Relaxed structures from a DFT study of interstitial H near the interface of amorphous HfO2 on amorphous Al2O3

They can include metastable forms and reference structures, such as a clean host or a free molecule. Learned potentials proposed many of the starting structures, and made any amorphous part.

A periodic cell (Al52HHf40O158, charge +1), relaxed in r2SCAN:
251
Lattice="11 0 0 0 11 0 0 0 23.3476" pbc="T T T"
O 0.8 4.518 0.105
Hf 0.016 6.55 0.24
Hf 1.245 9.587 0.417
Hf 4.793 2.293 0.487
O 9.751 2.991 0.539
O 3.899 5.487 0.515
O 6.936 7.192 0.644
Hf 8.182 1.794 0.792
Hf 4.608 10.02 0.891
O 9.758 7.949 1.23
Hf 7.966 8.876 1.16
O 4.402 7.832 1.348
O 1.361 7.712 1.369
O 8.462 10.923 1.468
O 1.231 1.862 1.601
O 7.505 4.956 1.592
O 4.226 0.94 1.823
Hf 5.431 5.835 1.902
O 2.866 9.911 1.906
O 5.084 3.716 1.998
O 6.202 9.748 2.002
O 10.257 5.535 2.058
Hf 0.11 3.723 2.158
O 0.527 10.012 2.337
O 6.92 1.717 2.536
Hf 2.353 0.735 2.865
O 1.689 4.38 3.039
Hf 2.926 8.008 2.967
Hf 10.738 8.276 3.059
O 8.43 9.06 3.212
Hf 8.498 5.246 3.317
O 3.941 6.329 3.351
Hf 7.405 10.927 3.432
O 9.592 3.422 3.515
O 6.672 6.47 3.498
Hf 5.387 2.729 3.782
O 1.347 7.19 3.851
O 3.591 1.813 4.103
O 9.444 6.944 4.164
O 7.165 3.979 4.353
O 3.447 9.177 4.445
O 9.017 0.618 4.473
O 1.274 0.967 4.503
Hf 2.564 5.236 4.611
O 4.529 4.301 4.653
Hf 7.49 7.953 4.75
O 10.799 9.123 4.926
O 6.518 9.845 4.934
Hf 8.482 2.551 5.125
O 6.537 1.59 5.166
Hf 10.788 0.055 5.47
O 1.945 3.549 5.588
Hf 5.672 5.639 5.699
O 7.698 6.126 5.845
O 5.688 7.658 5.753
Hf 4.645 9.382 5.999
O 4.221 0.357 6.113
O 9.961 4.997 6.067
O 1.232 6.006 6.09
Hf 10.481 7.173 6.068
Hf 2.646 1.677 6.157
O 10.306 2.101 6.225
O 8.65 8.555 6.247
O 3.735 6.057 6.378
O 1.436 0.011 6.817
O 4.372 2.86 7.04
O 8.051 3.159 6.979
Hf 0.588 4.114 6.998
Hf 5.692 1.284 7.227
O 0.889 8.219 7.288
O 9.908 10.614 7.369
O 7.747 0.809 7.543
Hf 8.384 5.103 7.508
Hf 7.904 9.825 7.537
O 6.209 5.049 7.555
Hf 2.473 6.961 7.705
O 3.638 8.739 7.743
O 5.859 10.135 7.697
O 1.601 2.425 7.843
O 9.639 6.841 7.869
Hf 9.437 1.786 8.121
O 10.054 3.806 8.437
O 1.488 5.29 8.409
Hf 0.639 9.945 8.361
O 3.861 0.806 8.679
Hf 4.89 4.025 8.713
O 6.022 2.346 8.98
O 4.098 5.902 9.303
O 8.361 9.216 9.323
O 10.974 0.802 9.374
Hf 4.262 9.918 9.389
Hf 2.207 1.66 9.636
O 8.342 5.474 9.556
O 3.164 3.516 9.711
O 2.116 10.343 9.741
O 2.181 7.312 9.894
Hf 9.424 7.322 9.854
O 10.97 8.691 9.905
O 8.858 2.175 10.019
O 5.771 8.439 9.98
Hf 2.146 5.228 10.303
O 5.816 10.919 10.431
Hf 9.565 4.051 10.534
O 0.761 3.771 10.562
O 5.589 3.969 10.821
Hf 5.594 1.858 10.916
Hf 4.535 7.128 10.87
O 10.522 6.044 11.005
Hf 7.232 9.59 11.043
O 3.62 8.939 11.21
Hf 10.17 0.842 11.311
O 3.702 1.496 11.265
Hf 1.505 8.888 11.347
O 8.363 7.862 11.478
O 1.267 1.438 11.598
O 8.219 0.26 11.761
O 3.186 5.96 11.998
O 6.13 6.483 12.023
O 10.151 2.696 12.14
O 8.23 4.423 12.061
Al 6.497 4.74 12.074
O 10.965 10.104 12.097
Al 0.857 3.17 12.234
Al 2.723 1.203 12.743
O 6.458 2.058 12.726
Al 10.726 6.273 12.77
O 1.096 7.45 12.823
Al 7.474 7.322 12.961
O 6.812 9.081 12.979
O 0.633 4.778 13.097
O 2.116 10.435 13.211
Al 8.102 1.302 13.343
O 2.237 2.914 13.357
O 9.047 6.336 13.562
Al 2.713 6.602 13.619
O 4.227 0.63 13.667
O 9.806 0.705 13.677
O 6.558 4.567 13.862
Al 0.327 10.646 13.863
Al 8.349 4.516 13.977
O 3.525 8.181 13.989
Al 5.613 1.515 14.216
O 8.613 2.782 14.309
Al 3.558 10 14.269
O 7.007 0.441 14.541
O 4.346 5.837 14.473
Al 1.516 4.086 14.671
O 6.729 7.293 14.725
Al 6.816 9.672 14.66
O 0.866 1.187 14.856
Al 10.215 2.1 14.9
Al 4.874 7.503 15.003
Al 5.353 4.577 15.127
O 1.925 5.84 15.074
O 10.817 9.619 15.211
O 10.829 3.793 15.338
O 5.158 9.481 15.303
O 5.212 2.767 15.412
O 8.222 9.146 15.601
O 8.41 5.18 15.783
O 3.046 10.784 15.798
Al 8.205 7.266 15.85
Al 2.174 1.333 16.03
O 2.396 3.188 15.978
O 9.975 7.052 16.187
O 9.668 1.188 16.316
Al 9.323 10.389 16.333
Al 10.242 5.164 16.424
Al 0.044 8.428 16.496
O 4.282 7.318 16.67
Al 2.272 6.261 16.806
O 5.838 4.862 16.87
Al 4.333 10.281 17.005
Al 5.504 2.367 17.179
O 1.621 7.929 17.152
Al 7.625 4.641 17.32
O 5.301 0.691 17.369
O 7.248 2.823 17.389
O 0.71 5.52 17.36
O 7.358 7.137 17.454
Al 8.535 1.636 17.555
O 10.337 9.667 17.635
O 8.016 10.962 17.579
O 2.436 1.547 17.745
Al 2.51 3.39 17.768
Al 5.612 7.588 17.779
O 9.569 4.347 17.916
O 3.173 5.167 17.895
O 5.508 9.301 18.031
O 2.972 10.079 18.255
O 4.373 3.139 18.401
Al 4.88 4.951 18.428
Al 2.092 8.667 18.685
Al 6.862 10.243 18.652
O 1.136 3.56 18.93
Al 0.122 5.076 19.031
O 9.186 2.005 19.13
O 7.615 5.111 19.066
O 5.323 6.551 19.141
Al 2.643 0.537 19.244
Al 8.033 6.958 19.219
Al 10.663 10.351 19.245
O 9.762 6.816 19.432
O 7.671 8.85 19.461
O 0.821 0.622 19.562
Al 8.814 3.806 19.561
O 0.663 8.97 19.697
O 3.051 7.919 19.931
O 6.71 0.428 20.047
O 1.105 6.23 20.03
Al 0.929 2.319 20.156
O 5.351 4.399 20.233
O 2.699 2.02 20.3
Al 3.949 3.222 20.405
O 9.417 10.713 20.415
Al 8.286 1.242 20.515
O 10.243 4.21 20.542
Al 10.974 7.531 20.454
O 3.722 10.702 20.637
O 7.825 2.991 20.811
Al 2.689 6.332 20.783
Al 5.789 6.051 20.898
O 7.309 6.97 20.958
O 2.995 4.582 21.14
Al 3.994 8.896 21.088
Al 5.337 0.323 21.231
Al 7.244 8.701 21.163
O 5.048 2.236 21.438
O 5.663 9.389 21.442
Al 6.393 3.468 21.607
O 4.421 6.972 21.636
O 0.47 2.43 21.888
H 2.789 0.144 22.057
O 10.956 7.991 22.165
Al 9.443 10.527 22.168
O 8.454 0.983 22.301
O 6.426 5.079 22.337
Al 10.36 3.87 22.356
O 2.057 6.461 22.521
O 8.263 9.252 22.492
O 9.409 5.47 22.762
O 3.207 8.932 22.759
Al 2.581 4.677 22.925
O 2.408 0.315 22.958
O 5.391 0.388 23.018
O 10.899 10.726 23.008
Al 1.538 1.85 23.176
O 2.974 2.95 23.239
Al 3.583 7.161 23.238
O 6.679 2.76 23.282
Al 7.742 5.718 23.325

A periodic cell (Al52HHf40O158, net moment 1 μB), relaxed in r2SCAN:
251
Lattice="11 0 0 0 11 0 0 0 23.3476" pbc="T T T"
Al 3.336 7.167 0.018
O 0.772 4.523 0.144
Hf 0.065 6.562 0.253
Hf 1.22 9.519 0.295
Hf 4.706 2.296 0.439
O 2.432 0.184 0.517
O 9.687 3.08 0.504
O 3.775 5.458 0.526
O 7.129 7.261 0.619
Hf 8.177 1.853 0.809
Hf 4.535 9.996 0.975
Hf 8.075 8.942 1.093
O 1.761 7.633 1.153
O 10.049 8.215 1.154
O 4.443 7.823 1.338
O 8.591 10.989 1.468
O 7.492 4.976 1.588
O 1.013 1.954 1.687
O 6.325 9.822 1.81
Hf 5.371 5.822 1.855
O 4.417 1.146 2.005
O 5.07 3.758 1.957
O 10.198 5.638 2.008
Hf 0.085 3.777 2.154
O 0.889 9.88 2.331
O 7.067 1.773 2.616
O 3.443 9.936 2.646
Hf 2.352 0.721 2.754
O 1.652 4.427 3.047
Hf 2.904 7.998 3.062
Hf 10.676 8.373 3.141
O 8.456 9.047 3.171
Hf 8.447 5.269 3.332
O 3.914 6.278 3.325
Hf 7.391 10.901 3.372
O 9.554 3.482 3.53
O 6.609 6.468 3.487
Hf 5.292 2.632 3.661
O 1.178 7.2 3.685
O 3.484 1.829 4.132
O 9.43 6.971 4.172
O 7.095 3.974 4.339
O 1.263 0.859 4.441
O 8.971 0.566 4.486
O 4.516 4.226 4.612
Hf 2.614 5.16 4.609
Hf 7.468 7.937 4.729
O 6.361 9.753 4.723
O 3.216 8.526 4.95
O 10.776 9.169 4.979
O 6.455 1.559 5.146
Hf 8.392 2.516 5.051
Hf 10.77 0.116 5.487
O 1.905 3.515 5.566
Hf 5.721 5.555 5.636
O 7.754 6.052 5.747
O 5.761 7.585 5.859
O 1.327 6.058 6.037
Hf 4.64 9.28 6.016
O 4.178 0.261 6.07
Hf 2.632 1.63 6.097
O 10.054 5.085 6.116
Hf 10.527 7.184 6.075
O 10.29 2.094 6.183
O 8.584 8.609 6.219
O 3.815 5.863 6.465
O 1.419 0.025 6.829
O 8.099 3.178 6.908
O 4.338 2.814 6.989
Hf 0.633 4.13 7.007
Hf 5.652 1.238 7.178
O 0.916 8.212 7.309
O 9.903 10.627 7.41
O 7.729 0.824 7.496
O 6.277 5.012 7.515
Hf 8.424 5.114 7.482
Hf 7.924 9.835 7.579
Hf 2.552 6.956 7.651
O 5.882 10.116 7.678
O 1.599 2.433 7.83
O 3.699 8.697 7.833
O 9.597 6.925 7.852
Hf 9.423 1.801 8.082
O 10.066 3.812 8.415
O 1.495 5.338 8.396
Hf 0.648 9.937 8.359
Hf 4.872 4.035 8.608
O 3.863 0.788 8.65
O 5.998 2.361 8.912
O 4.115 5.905 9.287
O 10.993 0.824 9.366
O 8.393 9.244 9.368
Hf 4.282 9.93 9.412
O 8.371 5.485 9.534
Hf 2.212 1.66 9.604
O 3.179 3.519 9.677
O 2.124 10.343 9.743
O 2.222 7.316 9.921
Hf 9.429 7.333 9.86
O 10.989 8.686 9.914
O 8.849 2.186 9.988
O 5.795 8.454 10.005
Hf 2.179 5.238 10.286
O 5.857 10.948 10.407
Hf 9.578 4.055 10.514
O 0.777 3.795 10.552
O 5.615 3.992 10.776
Hf 5.607 1.899 10.865
Hf 4.54 7.135 10.856
O 10.526 6.051 11.003
Hf 7.245 9.605 11.061
O 3.723 1.501 11.234
O 3.641 8.956 11.226
Hf 10.191 0.842 11.286
Hf 1.524 8.889 11.344
O 8.373 7.867 11.49
O 1.286 1.451 11.579
O 8.246 0.272 11.761
O 8.245 4.434 12.041
Al 6.511 4.749 12.048
O 3.209 5.951 12
O 6.137 6.493 12.02
O 10.161 2.695 12.108
O 10.98 10.115 12.096
Al 0.869 3.177 12.219
Al 2.746 1.213 12.716
O 6.474 2.082 12.689
Al 10.743 6.274 12.764
O 1.116 7.449 12.823
Al 7.481 7.325 12.969
O 6.827 9.091 12.993
O 0.634 4.772 13.098
O 2.13 10.457 13.201
Al 8.124 1.329 13.32
O 2.246 2.914 13.349
O 4.252 0.644 13.637
O 9.066 6.334 13.558
Al 2.74 6.61 13.618
O 9.822 0.724 13.681
O 6.576 4.586 13.845
Al 0.34 10.665 13.862
Al 8.367 4.538 13.964
O 3.54 8.197 13.989
Al 5.628 1.548 14.184
Al 3.577 10.019 14.249
O 8.633 2.805 14.291
O 7.022 0.474 14.521
O 4.367 5.864 14.477
Al 1.524 4.088 14.667
O 6.749 7.293 14.733
Al 6.832 9.71 14.659
O 0.872 1.199 14.872
Al 10.224 2.111 14.905
Al 4.893 7.53 15.01
Al 5.382 4.609 15.121
O 1.944 5.84 15.064
O 10.829 9.628 15.203
O 10.839 3.801 15.342
O 5.178 9.498 15.292
O 5.225 2.799 15.386
O 8.229 9.169 15.603
O 8.424 5.193 15.786
O 3.071 10.807 15.768
Al 8.211 7.289 15.872
Al 2.197 1.344 16.026
O 2.41 3.199 15.977
O 9.984 7.068 16.199
O 9.66 1.206 16.319
Al 9.327 10.408 16.337
Al 10.251 5.175 16.427
Al 0.058 8.445 16.496
O 4.307 7.346 16.676
Al 2.281 6.256 16.8
O 5.854 4.89 16.87
Al 4.351 10.297 16.986
O 1.629 7.918 17.142
Al 5.513 2.394 17.155
O 5.305 0.721 17.327
Al 7.638 4.656 17.321
O 0.733 5.499 17.347
O 7.255 2.845 17.357
O 7.367 7.17 17.473
Al 8.524 1.652 17.557
O 10.345 9.688 17.625
O 8.019 10.975 17.592
O 2.494 1.552 17.735
Al 2.543 3.391 17.77
Al 5.622 7.62 17.8
O 9.594 4.373 17.928
O 3.2 5.176 17.89
O 5.535 9.336 18.023
O 2.968 10.069 18.191
O 4.417 3.165 18.408
Al 4.911 4.982 18.446
Al 2.127 8.655 18.675
Al 6.878 10.258 18.686
O 1.178 3.543 18.945
Al 0.168 5.049 19.025
O 9.147 2.05 19.129
O 7.626 5.13 19.059
Al 2.708 0.512 19.232
O 5.328 6.586 19.166
Al 10.693 10.376 19.227
Al 8.026 6.979 19.253
O 0.869 0.631 19.536
O 9.747 6.871 19.495
O 7.683 8.877 19.494
Al 8.83 3.844 19.578
O 0.679 8.98 19.654
O 3.071 7.931 19.944
O 1.135 6.256 19.959
O 6.723 0.441 20.077
Al 1.013 2.304 20.194
O 2.766 1.99 20.281
O 5.368 4.442 20.264
Al 3.991 3.214 20.383
O 9.478 10.794 20.413
Al 8.279 1.288 20.529
O 10.278 4.234 20.541
Al 0.017 7.553 20.454
O 3.818 10.651 20.516
Al 2.709 6.317 20.776
O 7.852 3.052 20.856
Al 5.747 6.099 20.972
O 7.286 6.992 20.982
O 2.998 4.538 21.117
Al 4.015 8.894 21.133
Al 7.279 8.729 21.202
Al 5.312 0.321 21.252
O 5.088 2.25 21.414
O 5.695 9.388 21.526
H 1.606 10.306 21.473
Al 6.4 3.501 21.642
O 4.349 6.974 21.708
O 0.494 2.416 21.905
O 0.084 8.102 22.163
Al 9.533 10.65 22.165
O 8.454 1.023 22.309
Al 10.392 3.883 22.348
O 6.418 5.113 22.401
O 1.962 6.365 22.423
O 8.402 9.312 22.443
O 9.461 5.554 22.719
O 3.181 8.973 22.788
Al 2.525 4.578 22.895
O 0.023 -0.001 22.992
O 5.194 0.403 23.033
O 2.842 2.816 23.23
Al 1.356 1.575 23.294
O 6.631 2.747 23.303
Al 7.794 5.736 23.334

A periodic cell (Al52HHf40O158, net moment 1 μB), relaxed in r2SCAN:
251
Lattice="11 0 0 0 11 0 0 0 23.3476" pbc="T T T"
Al 1.331 1.495 0.002
Al 7.783 5.678 0.001
Al 3.299 7.104 0.051
O 0.772 4.49 0.153
Hf 0.042 6.528 0.226
Hf 4.703 2.252 0.464
O 9.697 3.043 0.538
O 3.767 5.406 0.523
Hf 1.289 9.409 0.452
O 2.488 0.137 0.626
O 7.205 7.253 0.557
Hf 8.185 1.827 0.842
Hf 8.07 8.935 1.103
Hf 4.414 9.959 1.09
O 1.744 7.445 1.163
O 10.126 8.264 1.158
O 4.42 7.803 1.346
O 8.63 10.977 1.486
O 7.457 4.943 1.597
O 1.004 1.913 1.729
O 6.326 9.811 1.792
O 5.06 3.735 1.947
Hf 5.268 5.791 1.947
O 10.169 5.639 2.014
O 4.447 1.186 2.068
Hf 0.078 3.757 2.167
O 1.052 9.689 2.491
O 7.083 1.763 2.644
Hf 2.412 0.733 2.851
Hf 2.807 8.114 3.024
O 3.617 10.038 2.958
O 1.646 4.39 3.055
Hf 10.643 8.238 3.178
O 8.432 9.001 3.175
Hf 8.409 5.239 3.328
O 3.828 6.334 3.318
Hf 7.359 10.868 3.369
O 9.538 3.467 3.539
O 6.581 6.451 3.499
Hf 5.288 2.655 3.686
O 1.159 7.095 3.719
O 3.467 1.895 4.178
O 9.381 6.925 4.212
O 7.078 3.955 4.348
O 8.942 0.528 4.499
O 1.25 0.861 4.478
O 4.497 4.296 4.556
Hf 2.539 5.257 4.587
Hf 7.423 7.92 4.747
O 6.33 9.742 4.727
O 3.116 8.445 5.013
O 10.748 9.125 4.985
Hf 8.376 2.486 5.051
O 6.423 1.554 5.165
Hf 10.745 0.081 5.494
O 1.878 3.566 5.583
Hf 5.669 5.561 5.675
O 7.695 6.056 5.795
O 5.698 7.587 5.854
Hf 4.559 9.286 5.971
O 4.121 0.271 6.075
Hf 2.59 1.671 6.12
O 10.018 5.093 6.145
O 1.281 6.082 6.083
Hf 10.478 7.194 6.12
O 10.252 2.064 6.181
O 8.544 8.604 6.231
O 3.774 5.835 6.507
O 1.383 0.034 6.855
O 8.075 3.17 6.907
O 4.306 2.826 6.981
Hf 0.612 4.161 7.025
Hf 5.614 1.234 7.173
O 0.865 8.219 7.346
O 9.866 10.618 7.413
O 7.691 0.82 7.514
Hf 8.384 5.104 7.501
O 6.243 5.005 7.552
Hf 7.876 9.831 7.588
Hf 2.521 6.974 7.656
O 5.835 10.117 7.668
O 1.567 2.453 7.846
O 3.665 8.71 7.834
O 9.543 6.929 7.882
Hf 9.389 1.8 8.079
O 10.035 3.805 8.425
O 1.463 5.36 8.427
Hf 0.611 9.948 8.375
Hf 4.823 4.037 8.61
O 3.829 0.798 8.651
O 5.956 2.368 8.908
O 4.081 5.906 9.308
O 10.962 0.829 9.372
O 8.365 9.251 9.38
Hf 4.259 9.936 9.402
Hf 2.187 1.661 9.608
O 8.347 5.478 9.559
O 3.145 3.521 9.709
O 2.099 10.348 9.754
O 2.205 7.33 9.947
Hf 9.405 7.34 9.879
O 10.961 8.691 9.936
O 8.821 2.184 10
O 5.775 8.456 10.004
Hf 2.148 5.248 10.307
O 5.846 10.955 10.393
Hf 9.555 4.053 10.517
O 0.741 3.8 10.555
O 5.596 3.993 10.787
Hf 5.591 1.904 10.86
Hf 4.517 7.144 10.861
O 10.51 6.06 11.015
Hf 7.217 9.608 11.066
O 3.713 1.482 11.239
O 3.631 8.969 11.233
Hf 10.164 0.842 11.285
Hf 1.513 8.899 11.344
O 8.349 7.875 11.507
O 1.264 1.451 11.579
O 8.225 0.269 11.773
Al 6.496 4.757 12.05
O 3.196 5.965 12.02
O 6.116 6.499 12.03
O 10.139 2.686 12.127
O 8.231 4.438 12.057
O 10.96 10.121 12.102
Al 0.844 3.176 12.213
Al 2.723 1.218 12.709
O 6.455 2.074 12.693
Al 10.726 6.288 12.77
O 1.101 7.463 12.838
Al 7.456 7.331 12.978
O 6.796 9.095 13.006
O 0.616 4.782 13.09
O 2.12 10.45 13.199
Al 8.105 1.326 13.328
O 2.239 2.934 13.322
O 9.049 6.346 13.575
Al 2.723 6.638 13.621
O 4.208 0.67 13.683
O 9.79 0.706 13.705
O 6.561 4.595 13.85
Al 0.324 10.66 13.851
Al 8.351 4.535 13.963
O 3.539 8.208 14.011
Al 5.614 1.553 14.188
O 8.616 2.803 14.303
Al 3.555 10.023 14.263
O 7.003 0.477 14.534
O 4.352 5.875 14.514
Al 1.518 4.112 14.633
O 6.74 7.295 14.749
Al 6.832 9.713 14.67
O 0.875 1.21 14.816
Al 10.214 2.108 14.895
Al 4.892 7.536 15.028
Al 5.372 4.612 15.127
O 1.921 5.868 15.056
O 10.842 9.633 15.217
O 10.842 3.794 15.329
O 5.179 9.512 15.318
O 5.225 2.807 15.386
O 8.239 9.163 15.599
O 8.425 5.186 15.791
O 3.042 10.774 15.801
Al 2.218 1.367 15.935
O 2.436 3.231 15.918
Al 8.222 7.276 15.863
O 9.998 7.059 16.199
O 9.681 1.199 16.323
Al 9.35 10.398 16.326
Al 10.254 5.158 16.415
Al 0.07 8.437 16.5
O 4.326 7.383 16.703
Al 2.275 6.268 16.79
O 5.862 4.867 16.881
Al 4.388 10.281 16.983
Al 5.514 2.4 17.146
O 1.648 7.935 17.162
O 5.265 0.739 17.313
Al 7.651 4.631 17.326
O 0.74 5.485 17.329
O 7.261 2.824 17.37
O 7.392 7.151 17.482
O 2.412 1.595 17.643
Al 8.538 1.634 17.559
O 10.347 9.663 17.634
O 8.032 10.958 17.587
Al 2.516 3.433 17.714
Al 5.651 7.611 17.821
O 9.607 4.335 17.917
O 3.21 5.189 17.857
O 5.583 9.336 18.062
O 3.035 10.09 18.274
O 4.374 3.148 18.387
Al 4.905 4.961 18.44
Al 2.168 8.65 18.702
Al 6.97 10.196 18.72
O 1.205 3.557 18.942
Al 0.161 5.059 19.012
Al 2.563 0.592 19.067
O 9.172 2.011 19.131
O 7.657 5.097 19.069
O 5.351 6.55 19.168
Al 8.083 6.932 19.244
Al 10.691 10.344 19.235
O 0.81 0.662 19.49
O 9.816 6.776 19.451
O 7.806 8.833 19.498
Al 8.854 3.799 19.58
O 0.72 8.98 19.678
O 1.185 6.239 19.915
O 3.126 7.886 19.933
O 6.783 0.392 20.098
Al 0.969 2.342 20.209
O 5.38 4.382 20.236
O 2.746 1.923 20.25
Al 4.001 3.147 20.346
Al 0.056 7.516 20.433
O 9.514 10.76 20.446
O 10.324 4.157 20.535
Al 8.343 1.25 20.558
O 3.72 10.631 20.725
Al 2.735 6.249 20.76
O 7.878 3.005 20.858
Al 5.8 6.031 20.953
O 7.322 6.957 20.957
O 3.014 4.465 21.103
Al 4.079 8.701 21.201
Al 7.352 8.686 21.204
Al 5.425 0.263 21.311
H 3.152 0.003 21.415
O 5.109 2.162 21.357
O 5.729 9.355 21.376
Al 6.41 3.432 21.628
O 4.396 6.904 21.712
O 0.503 2.378 21.935
O 0.029 8.001 22.132
Al 9.629 10.621 22.206
O 8.547 1.007 22.337
Al 10.39 3.836 22.373
O 6.452 5.047 22.361
O 1.977 6.305 22.384
O 8.424 9.326 22.452
O 9.442 5.462 22.715
O 3.138 8.894 22.731
Al 2.519 4.52 22.89
O 0.187 10.938 22.949
O 5.133 0.32 23.053
O 2.842 2.751 23.224
O 6.623 2.664 23.282
